Relaxed structures from a DFT study of S on C's site at the Si core of the basal 30° Shockley partial in SiC (P63mc)

They can include metastable forms and reference structures, such as a clean host or a free molecule. Learned potentials proposed many of the starting structures, and made any amorphous part.

The defect in the perfect supercell (C447SSi448, charge +1, net moment 1 μB), relaxed in r2SCAN:
896
Lattice="18.6574 -20.1532 -1.5388 18.6574 20.1532 1.5388 0 0 12.3107" pbc="T T T"
C 17.756 -15.711 0.018
Si 15.965 -15.09 0.004
Si 21.342 -15.091 0.018
C 15.987 -13.215 0.001
C 21.327 -13.215 0.003
Si 14.206 -12.586 0.001
Si 19.548 -12.586 0.002
Si 24.882 -12.592 0.001
C 14.213 -10.696 0
C 19.546 -10.698 -0.001
C 24.877 -10.699 0
Si 10.659 -10.076 0
Si 15.99 -10.072 0
Si 21.325 -10.071 0.001
Si 26.655 -10.076 0
C 10.661 -8.188 0
C 15.992 -8.186 0
C 21.323 -8.186 0
C 26.653 -8.188 0
Si 7.109 -7.561 0
Si 12.437 -7.556 0
Si 17.768 -7.553 0
Si 23.1 -7.555 0
Si 28.43 -7.559 0
C 7.11 -5.665 0
C 12.438 -5.662 0
C 17.769 -5.661 0
C 23.099 -5.662 0
C 28.429 -5.664 0
Si 5.335 -5.046 0
Si 10.662 -5.039 0
Si 15.992 -5.037 0
Si 21.322 -5.037 0
Si 26.652 -5.039 0
Si 31.98 -5.045 0
C 5.334 -3.154 0
C 10.663 -3.151 0
C 26.652 -3.151 0
C 31.981 -3.154 0
C 15.992 -3.15 0
C 21.322 -3.15 0
Si 3.561 -2.531 0
Si 8.888 -2.521 0
Si 14.216 -2.519 0
Si 19.545 -2.518 0
Si 24.874 -2.519 0
Si 30.202 -2.521 0
C 35.513 -0.66 0
C 3.559 -0.629 0
C 8.887 -0.625 0
C 14.216 -0.625 0
C 19.545 -0.624 0
C 24.874 -0.625 0
C 30.205 -0.625 0
Si 5.344 -0.005 0
Si 10.666 -0.001 0
Si 15.993 -0.001 0
Si 21.321 -0.001 0
Si 26.649 -0.001 0
Si 31.979 -0.001 0
Si 17.619 -17.537 0.254
C 15.094 -15.736 1.541
C 20.435 -15.734 1.538
C 13.323 -13.223 1.539
C 18.659 -13.214 1.542
C 23.991 -13.223 1.54
Si 16.877 -12.586 1.542
Si 22.218 -12.586 1.543
C 11.548 -10.7 1.539
C 16.88 -10.697 1.539
C 22.213 -10.696 1.54
Si 13.324 -10.073 1.54
Si 18.657 -10.071 1.539
Si 23.991 -10.073 1.539
C 7.997 -8.19 1.539
C 13.326 -8.187 1.539
C 18.657 -8.186 1.539
C 23.988 -8.187 1.539
C 29.318 -8.19 1.539
Si 9.773 -7.558 1.539
Si 15.103 -7.555 1.539
Si 20.434 -7.554 1.539
Si 25.765 -7.556 1.539
C 9.774 -5.663 1.539
C 15.104 -5.662 1.539
C 20.434 -5.661 1.539
C 25.764 -5.662 1.539
C 31.094 -5.666 1.539
Si 7.998 -5.041 1.539
Si 13.327 -5.038 1.539
Si 18.657 -5.037 1.539
Si 23.987 -5.038 1.539
Si 29.316 -5.041 1.539
C 7.998 -3.152 1.539
C 13.327 -3.15 1.539
C 23.987 -3.15 1.539
C 29.317 -3.152 1.539
C 18.657 -3.149 1.539
Si 6.224 -2.523 1.54
Si 11.552 -2.519 1.539
Si 16.881 -2.518 1.539
Si 22.21 -2.518 1.539
Si 27.538 -2.52 1.539
Si 32.863 -2.527 1.541
C 6.223 -0.627 1.54
C 11.552 -0.625 1.539
C 16.881 -0.624 1.539
C 22.21 -0.624 1.539
C 27.539 -0.626 1.539
C 32.867 -0.629 1.541
Si 2.683 -0.015 1.543
Si 8.003 -0.002 1.54
Si 13.329 -0.001 1.539
Si 18.657 0 1.539
Si 23.985 -0.001 1.539
Si 29.313 -0.002 1.539
Si 34.635 -0.014 1.548
C 8.004 1.887 1.541
C 13.329 1.887 1.539
C 18.657 1.888 1.539
C 23.985 1.887 1.539
C 29.311 1.887 1.539
Si 9.781 2.519 1.54
Si 15.106 2.518 1.539
Si 20.433 2.518 1.539
Si 25.76 2.518 1.539
Si 31.082 2.521 1.54
C 4.451 4.417 1.543
C 9.777 4.413 1.539
C 15.105 4.413 1.539
C 20.434 4.413 1.539
C 25.763 4.413 1.539
C 31.091 4.415 1.539
Si 8.003 5.039 1.54
Si 13.329 5.036 1.539
Si 18.657 5.035 1.539
Si 23.985 5.036 1.539
Si 29.311 5.039 1.539
C 7.998 6.927 1.539
C 13.327 6.925 1.539
C 18.657 6.924 1.539
C 23.987 6.925 1.539
C 29.316 6.927 1.539
Si 11.551 7.556 1.539
Si 16.881 7.554 1.539
Si 22.21 7.554 1.539
Si 27.538 7.557 1.539
C 16.88 9.449 1.539
C 22.211 9.45 1.539
C 11.55 9.451 1.539
C 27.541 9.452 1.539
Si 13.326 10.072 1.539
Si 18.657 10.069 1.539
Si 23.988 10.072 1.539
C 13.325 11.961 1.539
C 18.657 11.96 1.539
C 23.989 11.961 1.539
Si 15.102 12.588 1.539
Si 20.435 12.586 1.539
C 15.101 14.484 1.539
C 20.436 14.484 1.539
Si 18.657 15.094 1.539
C 18.657 16.997 1.539
Si 16.855 17.587 1.539
Si 18.658 19.832 1.539
C 18.666 -18.273 1.572
Si 20.446 -17.629 1.552
Si 18.665 -15.089 1.559
C 0.903 -0.66 1.56
C 2.7 1.882 1.562
C 34.611 1.881 1.552
Si 4.485 2.522 1.553
Si 17.759 -17.63 3.104
C 17.768 -15.735 3.082
Si 15.985 -15.11 3.081
Si 21.33 -15.109 3.082
C 15.99 -13.224 3.078
C 21.325 -13.223 3.078
Si 14.211 -12.591 3.079
Si 19.55 -12.583 3.081
Si 24.882 -12.592 3.079
C 14.214 -10.699 3.078
C 19.547 -10.694 3.078
C 24.878 -10.699 3.078
Si 10.659 -10.076 3.078
Si 15.99 -10.072 3.079
Si 21.325 -10.07 3.078
Si 26.655 -10.076 3.078
C 10.661 -8.188 3.078
C 15.992 -8.186 3.078
C 21.323 -8.185 3.078
C 26.653 -8.188 3.078
Si 7.109 -7.56 3.078
Si 12.438 -7.556 3.078
Si 17.768 -7.553 3.078
Si 23.1 -7.554 3.078
Si 28.43 -7.558 3.078
C 7.109 -5.665 3.078
C 12.439 -5.662 3.078
C 17.769 -5.661 3.078
C 23.099 -5.661 3.078
C 28.429 -5.664 3.078
Si 5.334 -5.045 3.078
Si 10.662 -5.039 3.078
Si 15.992 -5.037 3.078
Si 21.322 -5.037 3.078
Si 26.652 -5.039 3.078
Si 31.98 -5.045 3.079
C 5.335 -3.154 3.078
C 10.663 -3.151 3.078
C 26.651 -3.151 3.078
C 31.98 -3.154 3.079
C 15.992 -3.15 3.078
C 21.322 -3.149 3.078
Si 3.562 -2.528 3.082
Si 8.888 -2.521 3.078
Si 14.216 -2.519 3.078
Si 19.545 -2.518 3.078
Si 24.874 -2.519 3.078
Si 30.202 -2.522 3.078
C 3.56 -0.629 3.08
C 8.888 -0.626 3.078
C 14.216 -0.625 3.078
C 19.545 -0.624 3.078
C 24.874 -0.625 3.078
C 30.202 -0.627 3.078
C 35.537 -0.629 3.079
Si 5.342 -0.005 3.081
Si 10.666 -0.001 3.078
Si 15.993 -0.001 3.078
Si 21.321 -0.001 3.078
Si 26.649 -0.001 3.078
Si 31.974 -0.004 3.082
C 5.349 1.885 3.088
C 10.666 1.887 3.078
C 15.993 1.887 3.078
C 21.321 1.888 3.078
C 26.648 1.887 3.078
C 31.965 1.886 3.083
Si 7.125 2.519 3.083
Si 12.443 2.518 3.078
Si 17.77 2.518 3.078
Si 23.097 2.518 3.077
Si 28.422 2.518 3.078
Si 33.727 2.523 3.1
C 7.114 4.414 3.079
C 12.441 4.413 3.078
C 17.769 4.413 3.078
C 23.098 4.413 3.078
C 28.427 4.413 3.078
Si 5.342 5.043 3.083
Si 10.666 5.037 3.078
Si 15.993 5.036 3.078
Si 21.321 5.036 3.078
Si 26.649 5.037 3.078
Si 31.971 5.043 3.08
C 10.663 6.926 3.078
C 15.992 6.925 3.078
C 21.322 6.925 3.078
C 26.652 6.926 3.078
Si 8.888 7.558 3.078
Si 14.216 7.555 3.078
Si 19.545 7.554 3.078
Si 24.875 7.555 3.078
Si 30.202 7.56 3.078
C 14.215 9.45 3.078
C 19.546 9.449 3.078
C 8.885 9.452 3.078
C 24.876 9.45 3.078
Si 10.662 10.075 3.078
Si 15.992 10.07 3.078
Si 21.323 10.071 3.078
Si 26.653 10.075 3.078
C 15.991 11.96 3.078
C 21.324 11.96 3.078
Si 12.437 12.592 3.078
Si 17.768 12.586 3.078
Si 23.102 12.588 3.078
C 17.768 14.483 3.079
C 23.104 14.484 3.078
Si 15.987 15.098 3.081
Si 21.329 15.098 3.079
C 15.985 16.989 3.084
C 21.332 16.989 3.079
Si 19.559 17.586 3.099
C 18.661 -18.268 4.617
Si 20.44 -17.63 4.617
C 15.098 -15.742 4.616
C 20.435 -15.736 4.616
Si 18.66 -15.104 4.616
C 13.325 -13.226 4.617
C 18.659 -13.219 4.616
C 23.991 -13.225 4.617
Si 16.879 -12.589 4.617
Si 22.216 -12.59 4.617
C 11.549 -10.701 4.617
C 16.881 -10.697 4.617
C 22.212 -10.698 4.616
Si 13.325 -10.074 4.617
Si 18.657 -10.07 4.616
Si 23.99 -10.073 4.617
C 7.996 -8.19 4.617
C 13.326 -8.187 4.617
C 18.657 -8.185 4.617
C 23.988 -8.187 4.617
C 29.318 -8.19 4.617
Si 9.773 -7.558 4.617
Si 15.103 -7.555 4.617
Si 20.434 -7.553 4.617
Si 25.765 -7.556 4.617
C 9.774 -5.663 4.617
C 15.104 -5.662 4.617
C 20.434 -5.661 4.617
C 25.764 -5.663 4.617
C 31.094 -5.665 4.617
Si 7.998 -5.041 4.617
Si 13.327 -5.038 4.617
Si 18.657 -5.036 4.617
Si 23.987 -5.037 4.617
Si 29.316 -5.041 4.617
C 7.999 -3.152 4.617
C 13.328 -3.15 4.617
C 29.316 -3.152 4.617
C 18.657 -3.149 4.617
C 23.987 -3.15 4.616
Si 6.224 -2.523 4.618
Si 11.552 -2.52 4.617
Si 16.881 -2.518 4.617
Si 22.21 -2.518 4.617
Si 27.538 -2.52 4.617
Si 32.868 -2.524 4.617
C 0.891 -0.63 4.619
C 6.224 -0.627 4.618
C 11.552 -0.625 4.617
C 16.881 -0.624 4.617
C 22.209 -0.624 4.617
C 27.538 -0.626 4.617
C 32.869 -0.627 4.617
Si 2.668 -0.002 4.616
Si 8.003 -0.002 4.618
Si 13.329 -0.001 4.617
Si 18.657 0 4.617
Si 23.985 -0.001 4.616
Si 29.311 -0.002 4.617
Si 34.642 -0.004 4.623
C 2.671 1.889 4.619
C 8.005 1.887 4.619
C 13.33 1.887 4.617
C 18.657 1.888 4.617
C 23.985 1.887 4.616
C 29.308 1.887 4.618
C 34.642 1.886 4.621
Si 4.452 2.521 4.622
Si 9.782 2.519 4.618
Si 15.106 2.518 4.617
Si 20.433 2.518 4.617
Si 25.759 2.518 4.616
Si 31.077 2.52 4.621
C 4.446 4.415 4.617
C 9.777 4.413 4.617
C 15.105 4.413 4.617
C 20.434 4.413 4.617
C 25.762 4.413 4.616
C 31.089 4.414 4.618
Si 8.003 5.039 4.618
Si 13.329 5.036 4.617
Si 18.657 5.035 4.617
Si 23.985 5.036 4.616
Si 29.311 5.039 4.617
C 7.999 6.927 4.617
C 13.327 6.925 4.617
C 18.657 6.924 4.617
C 23.987 6.925 4.616
C 29.316 6.927 4.617
Si 11.552 7.556 4.617
Si 16.881 7.554 4.617
Si 22.21 7.555 4.616
Si 27.538 7.557 4.617
C 16.88 9.449 4.617
C 22.211 9.45 4.617
C 11.55 9.451 4.617
C 27.541 9.452 4.617
Si 13.326 10.072 4.617
Si 18.657 10.07 4.617
Si 23.988 10.072 4.617
C 13.325 11.961 4.617
C 18.657 11.96 4.617
C 23.989 11.962 4.617
Si 15.102 12.588 4.618
Si 20.435 12.587 4.617
C 15.101 14.484 4.619
C 20.435 14.484 4.617
Si 18.656 15.097 4.621
C 18.655 16.988 4.624
Si 16.877 17.622 4.62
Si 18.656 20.138 4.63
Si 17.756 -17.628 6.135
C 17.768 -15.734 6.15
Si 15.985 -15.11 6.152
Si 21.33 -15.11 6.151
C 15.99 -13.224 6.155
C 21.325 -13.223 6.155
Si 14.211 -12.591 6.155
Si 19.55 -12.583 6.151
Si 24.882 -12.592 6.154
C 14.214 -10.699 6.155
C 19.547 -10.694 6.155
C 24.878 -10.699 6.155
Si 10.659 -10.076 6.155
Si 15.99 -10.072 6.155
Si 21.325 -10.07 6.154
Si 26.655 -10.076 6.155
C 10.661 -8.188 6.155
C 15.992 -8.186 6.155
C 21.323 -8.185 6.155
C 26.653 -8.188 6.155
Si 7.108 -7.56 6.155
Si 12.438 -7.556 6.155
Si 17.768 -7.553 6.155
Si 23.1 -7.554 6.155
Si 28.43 -7.559 6.155
C 7.109 -5.664 6.155
C 12.439 -5.662 6.155
C 17.769 -5.661 6.156
C 23.099 -5.661 6.155
C 28.429 -5.664 6.155
Si 5.333 -5.043 6.155
Si 10.663 -5.039 6.155
Si 15.992 -5.037 6.155
Si 21.322 -5.037 6.155
Si 26.652 -5.039 6.155
Si 31.981 -5.043 6.155
C 5.333 -3.153 6.155
C 10.663 -3.151 6.155
C 26.651 -3.151 6.155
C 31.982 -3.153 6.155
C 15.992 -3.15 6.155
C 21.322 -3.149 6.155
Si 3.558 -2.522 6.155
Si 8.888 -2.521 6.155
Si 14.216 -2.519 6.156
Si 19.545 -2.518 6.155
Si 24.874 -2.519 6.155
Si 30.203 -2.521 6.155
C 3.556 -0.625 6.155
C 8.888 -0.626 6.156
C 14.216 -0.625 6.155
C 19.545 -0.624 6.155
C 24.873 -0.625 6.155
C 30.203 -0.626 6.155
C 35.539 -0.629 6.155
Si 5.337 -0.003 6.155
Si 10.666 -0.002 6.155
Si 15.993 -0.001 6.155
Si 21.321 -0.001 6.155
Si 26.648 -0.001 6.155
Si 31.977 -0.002 6.156
C 5.338 1.886 6.155
C 10.668 1.887 6.155
C 15.993 1.887 6.155
C 21.321 1.888 6.155
C 26.646 1.887 6.155
C 31.972 1.888 6.155
Si 7.117 2.518 6.155
Si 12.444 2.518 6.155
Si 17.77 2.518 6.155
Si 23.097 2.518 6.155
Si 28.419 2.519 6.155
Si 33.745 2.514 6.155
C 7.112 4.413 6.155
C 12.441 4.413 6.155
C 17.769 4.413 6.155
C 23.098 4.413 6.155
C 28.425 4.413 6.155
Si 5.338 5.041 6.155
Si 10.666 5.037 6.155
Si 15.993 5.036 6.155
Si 21.321 5.036 6.155
Si 26.648 5.037 6.155
Si 31.976 5.039 6.155
C 10.663 6.926 6.155
C 15.992 6.924 6.155
C 21.322 6.925 6.155
C 26.651 6.926 6.155
Si 8.888 7.558 6.155
Si 14.216 7.555 6.155
Si 19.545 7.554 6.155
Si 24.874 7.556 6.155
Si 30.203 7.559 6.155
C 14.215 9.45 6.155
C 19.546 9.449 6.155
C 8.885 9.452 6.155
C 24.876 9.45 6.155
Si 10.662 10.075 6.155
Si 15.992 10.07 6.156
Si 21.323 10.071 6.155
Si 26.652 10.075 6.155
C 15.991 11.96 6.156
C 21.323 11.961 6.156
Si 12.437 12.592 6.156
Si 17.768 12.587 6.156
Si 23.101 12.591 6.155
C 17.767 14.482 6.157
C 23.101 14.487 6.155
Si 15.989 15.106 6.156
Si 21.325 15.107 6.156
C 15.99 16.998 6.156
C 21.325 16.999 6.156
Si 19.548 17.624 6.16
C 18.671 -18.277 7.659
Si 20.446 -17.63 7.681
C 15.093 -15.736 7.691
C 20.435 -15.735 7.694
Si 18.665 -15.088 7.673
C 13.323 -13.223 7.694
C 18.659 -13.213 7.69
C 23.991 -13.223 7.693
Si 16.877 -12.586 7.691
Si 22.218 -12.586 7.69
C 11.548 -10.7 7.694
C 16.88 -10.696 7.694
C 22.213 -10.696 7.693
Si 13.324 -10.073 7.694
Si 18.657 -10.071 7.694
Si 23.991 -10.073 7.694
C 7.996 -8.19 7.694
C 13.326 -8.187 7.694
C 18.657 -8.186 7.694
C 23.988 -8.187 7.694
C 29.318 -8.19 7.694
Si 9.773 -7.558 7.694
Si 15.103 -7.555 7.694
Si 20.434 -7.554 7.694
Si 25.765 -7.556 7.694
C 9.774 -5.663 7.694
C 15.104 -5.662 7.694
C 20.434 -5.661 7.694
C 25.764 -5.662 7.694
C 31.093 -5.666 7.694
Si 7.998 -5.041 7.694
Si 13.327 -5.038 7.694
Si 18.657 -5.037 7.694
Si 23.987 -5.038 7.694
Si 29.316 -5.041 7.694
C 7.999 -3.152 7.694
C 13.328 -3.15 7.694
C 23.987 -3.15 7.694
C 29.316 -3.152 7.694
C 18.657 -3.149 7.694
Si 6.224 -2.523 7.693
Si 11.552 -2.52 7.694
Si 16.881 -2.518 7.694
Si 22.21 -2.518 7.694
Si 27.538 -2.52 7.694
Si 32.868 -2.524 7.694
C 0.891 -0.632 7.691
C 6.223 -0.627 7.693
C 11.552 -0.625 7.694
C 16.881 -0.624 7.694
C 22.209 -0.624 7.694
C 27.538 -0.626 7.694
C 32.868 -0.628 7.694
Si 2.668 -0.002 7.695
Si 8.003 -0.002 7.693
Si 13.329 -0.001 7.694
Si 18.657 -0.001 7.694
Si 23.985 -0.001 7.694
Si 29.311 -0.002 7.694
Si 34.641 -0.004 7.688
C 2.673 1.889 7.691
C 8.005 1.887 7.692
C 13.33 1.887 7.694
C 18.657 1.887 7.694
C 23.985 1.887 7.694
C 29.308 1.887 7.692
C 34.641 1.884 7.687
Si 4.452 2.521 7.689
Si 9.781 2.519 7.693
Si 15.106 2.518 7.694
Si 20.433 2.518 7.694
Si 25.759 2.518 7.694
Si 31.078 2.52 7.69
C 4.446 4.415 7.694
C 9.777 4.413 7.694
C 15.105 4.413 7.694
C 20.434 4.413 7.694
C 25.762 4.413 7.694
C 31.089 4.414 7.693
Si 8.003 5.039 7.693
Si 13.329 5.036 7.694
Si 18.657 5.035 7.694
Si 23.985 5.036 7.694
Si 29.311 5.039 7.693
C 7.999 6.927 7.694
C 13.327 6.925 7.694
C 18.657 6.924 7.694
C 23.987 6.925 7.694
C 29.316 6.927 7.694
Si 11.552 7.556 7.694
Si 16.881 7.554 7.694
Si 22.21 7.555 7.694
Si 27.538 7.557 7.694
C 16.88 9.449 7.694
C 22.211 9.45 7.694
C 11.55 9.451 7.694
C 27.541 9.452 7.694
Si 13.327 10.073 7.694
Si 18.657 10.07 7.694
Si 23.988 10.073 7.694
C 13.326 11.962 7.694
C 18.658 11.959 7.694
C 23.989 11.962 7.694
Si 15.102 12.59 7.694
Si 20.435 12.589 7.694
C 15.101 14.486 7.694
C 20.434 14.486 7.694
Si 18.657 15.104 7.694
C 18.656 16.995 7.694
Si 16.88 17.627 7.694
Si 18.656 20.146 7.695
Si 17.603 -17.528 8.951
C 17.756 -15.708 9.214
Si 15.965 -15.089 9.228
Si 21.341 -15.091 9.215
C 15.986 -13.214 9.232
C 21.327 -13.216 9.23
Si 14.206 -12.586 9.232
Si 19.548 -12.587 9.231
Si 24.881 -12.592 9.232
C 14.213 -10.696 9.233
C 19.546 -10.698 9.234
C 24.877 -10.699 9.233
Si 10.659 -10.076 9.233
Si 15.99 -10.072 9.233
Si 21.325 -10.071 9.233
Si 26.655 -10.076 9.233
C 10.661 -8.188 9.233
C 15.992 -8.186 9.233
C 21.323 -8.186 9.233
C 26.653 -8.188 9.233
Si 7.109 -7.56 9.233
Si 12.438 -7.556 9.233
Si 17.768 -7.553 9.233
Si 23.1 -7.555 9.233
Si 28.43 -7.559 9.233
C 7.109 -5.665 9.233
C 12.439 -5.662 9.233
C 17.769 -5.661 9.233
C 23.099 -5.662 9.233
C 28.429 -5.664 9.233
Si 5.334 -5.045 9.232
Si 10.662 -5.039 9.233
Si 15.992 -5.037 9.233
Si 21.322 -5.037 9.233
Si 26.652 -5.039 9.233
Si 31.98 -5.045 9.232
C 5.335 -3.154 9.232
C 10.663 -3.151 9.233
C 26.652 -3.151 9.233
C 31.98 -3.155 9.231
C 15.992 -3.15 9.233
C 21.322 -3.15 9.233
Si 3.562 -2.527 9.229
Si 8.888 -2.521 9.233
Si 14.216 -2.519 9.233
Si 19.545 -2.518 9.233
Si 24.874 -2.519 9.233
Si 30.202 -2.522 9.232
C 3.56 -0.629 9.231
C 8.887 -0.626 9.233
C 14.216 -0.625 9.233
C 19.545 -0.624 9.233
C 24.874 -0.625 9.233
C 30.202 -0.627 9.232
C 35.537 -0.629 9.232
Si 5.342 -0.005 9.23
Si 10.666 -0.001 9.233
Si 15.993 -0.001 9.233
Si 21.321 -0.001 9.233
Si 26.649 -0.001 9.233
Si 31.974 -0.004 9.229
C 5.348 1.886 9.224
C 10.666 1.887 9.233
C 15.993 1.887 9.233
C 21.321 1.888 9.233
C 26.648 1.887 9.233
C 31.965 1.887 9.227
Si 7.125 2.519 9.228
Si 12.443 2.518 9.233
Si 17.77 2.518 9.233
Si 23.097 2.518 9.233
Si 28.422 2.518 9.232
Si 33.731 2.523 9.211
C 7.114 4.414 9.232
C 12.44 4.413 9.233
C 17.769 4.413 9.233
C 23.098 4.413 9.233
C 28.427 4.413 9.233
Si 5.342 5.043 9.228
Si 10.666 5.037 9.233
Si 15.993 5.036 9.233
Si 21.321 5.036 9.233
Si 26.649 5.037 9.233
Si 31.971 5.043 9.23
C 10.663 6.926 9.233
C 15.992 6.924 9.233
C 21.322 6.925 9.233
C 26.652 6.926 9.233
Si 8.888 7.558 9.233
Si 14.216 7.555 9.233
Si 19.545 7.554 9.233
Si 24.875 7.556 9.233
Si 30.201 7.56 9.232
C 14.215 9.45 9.233
C 19.546 9.449 9.233
C 8.885 9.452 9.233
C 24.876 9.45 9.233
Si 10.662 10.075 9.233
Si 15.992 10.07 9.233
Si 21.323 10.071 9.233
Si 26.652 10.075 9.233
C 15.991 11.96 9.232
C 21.323 11.961 9.232
Si 12.437 12.592 9.233
Si 17.768 12.587 9.232
Si 23.101 12.591 9.233
C 17.767 14.482 9.231
C 23.101 14.487 9.233
Si 15.989 15.106 9.232
Si 21.325 15.107 9.232
C 15.99 16.998 9.232
C 21.325 16.999 9.232
Si 19.549 17.624 9.228
S 18.652 -18.278 10.764
Si 20.725 -17.54 10.772
C 15.101 -15.735 10.771
C 20.458 -15.713 10.772
Si 18.657 -15.112 10.771
C 13.324 -13.224 10.772
C 18.658 -13.23 10.772
C 23.991 -13.225 10.772
Si 16.877 -12.587 10.772
Si 22.218 -12.587 10.772
C 11.548 -10.7 10.772
C 16.881 -10.698 10.772
C 22.212 -10.697 10.772
Si 13.323 -10.072 10.772
Si 18.657 -10.07 10.772
Si 23.991 -10.073 10.772
C 7.997 -8.19 10.772
C 13.326 -8.186 10.772
C 18.657 -8.186 10.772
C 23.988 -8.187 10.772
C 29.318 -8.19 10.772
Si 9.773 -7.558 10.772
Si 15.103 -7.554 10.772
Si 20.434 -7.554 10.772
Si 25.765 -7.556 10.772
C 9.774 -5.663 10.772
C 15.104 -5.662 10.772
C 20.434 -5.661 10.772
C 25.764 -5.663 10.772
C 31.094 -5.666 10.772
Si 7.998 -5.041 10.772
Si 13.327 -5.038 10.772
Si 18.657 -5.037 10.772
Si 23.987 -5.038 10.772
Si 29.316 -5.041 10.772
C 7.998 -3.152 10.772
C 13.327 -3.15 10.772
C 23.987 -3.15 10.772
C 29.317 -3.152 10.772
C 18.657 -3.149 10.772
Si 6.224 -2.523 10.771
Si 11.552 -2.519 10.772
Si 16.881 -2.518 10.772
Si 22.21 -2.518 10.772
Si 27.538 -2.52 10.772
Si 32.863 -2.527 10.769
C 0.903 -0.661 10.752
C 6.223 -0.627 10.771
C 11.552 -0.625 10.772
C 16.881 -0.624 10.772
C 22.21 -0.624 10.772
C 27.539 -0.626 10.772
C 32.866 -0.63 10.77
Si 2.682 -0.014 10.767
Si 8.003 -0.002 10.772
Si 13.329 -0.001 10.772
Si 18.657 -0.001 10.772
Si 23.985 -0.001 10.772
Si 29.313 -0.002 10.771
Si 34.634 -0.015 10.763
C 2.7 1.882 10.75
C 8.004 1.887 10.77
C 13.329 1.887 10.772
C 18.657 1.887 10.772
C 23.985 1.887 10.772
C 29.312 1.887 10.772
C 34.605 1.877 10.762
Si 4.485 2.523 10.759
Si 9.781 2.519 10.771
Si 15.106 2.518 10.772
Si 20.433 2.518 10.772
Si 25.76 2.518 10.772
Si 31.082 2.521 10.77
C 4.451 4.417 10.768
C 9.777 4.413 10.772
C 15.105 4.413 10.772
C 20.434 4.413 10.772
C 25.763 4.413 10.772
C 31.091 4.415 10.771
Si 8.003 5.039 10.771
Si 13.329 5.036 10.772
Si 18.657 5.035 10.772
Si 23.985 5.036 10.772
Si 29.311 5.039 10.772
C 7.998 6.926 10.772
C 13.327 6.925 10.772
C 18.657 6.924 10.772
C 23.987 6.925 10.772
C 29.316 6.927 10.772
Si 11.551 7.556 10.772
Si 16.881 7.554 10.772
Si 22.21 7.555 10.772
Si 27.538 7.557 10.772
C 16.88 9.449 10.772
C 22.211 9.45 10.772
C 11.549 9.451 10.772
C 27.541 9.452 10.772
Si 13.326 10.072 10.772
Si 18.657 10.07 10.772
Si 23.988 10.072 10.771
C 13.325 11.961 10.772
C 18.657 11.96 10.771
C 23.989 11.962 10.771
Si 15.102 12.588 10.771
Si 20.435 12.587 10.771
C 15.101 14.483 10.769
C 20.435 14.484 10.771
Si 18.656 15.097 10.767
C 18.655 16.988 10.764
Si 16.877 17.623 10.768
Si 18.657 20.138 10.758
C 5.346 1.886 12.311
C 10.665 1.887 12.311
C 15.993 1.887 12.311
C 21.321 1.888 12.311
C 26.649 1.887 12.311
C 31.974 1.89 12.311
Si 7.125 2.518 12.311
Si 12.443 2.518 12.311
Si 17.769 2.518 12.311
Si 23.097 2.518 12.311
Si 28.423 2.518 12.311
Si 33.739 2.523 12.311
C 7.113 4.413 12.311
C 12.44 4.413 12.311
C 17.769 4.413 12.311
C 23.098 4.413 12.311
C 28.427 4.413 12.311
Si 5.342 5.043 12.311
Si 10.665 5.037 12.311
Si 15.993 5.036 12.311
Si 21.321 5.036 12.311
Si 26.649 5.037 12.311
Si 31.972 5.042 12.31
C 10.662 6.926 12.311
C 15.992 6.925 12.311
C 21.322 6.925 12.311
C 26.652 6.926 12.311
Si 8.887 7.558 12.311
Si 14.216 7.555 12.311
Si 19.545 7.554 12.311
Si 24.875 7.555 12.31
Si 30.201 7.56 12.311
C 14.215 9.45 12.311
C 19.546 9.449 12.311
C 8.885 9.452 12.311
C 24.876 9.45 12.31
Si 10.662 10.075 12.311
Si 15.992 10.07 12.311
Si 21.323 10.07 12.31
Si 26.653 10.075 12.31
C 15.991 11.96 12.31
C 21.324 11.96 12.31
Si 12.437 12.592 12.311
Si 17.768 12.586 12.31
Si 23.102 12.588 12.31
C 17.768 14.483 12.309
C 23.104 14.484 12.31
Si 15.987 15.098 12.307
Si 21.329 15.098 12.309
C 15.985 16.989 12.304
C 21.332 16.989 12.309
Si 19.559 17.586 12.29
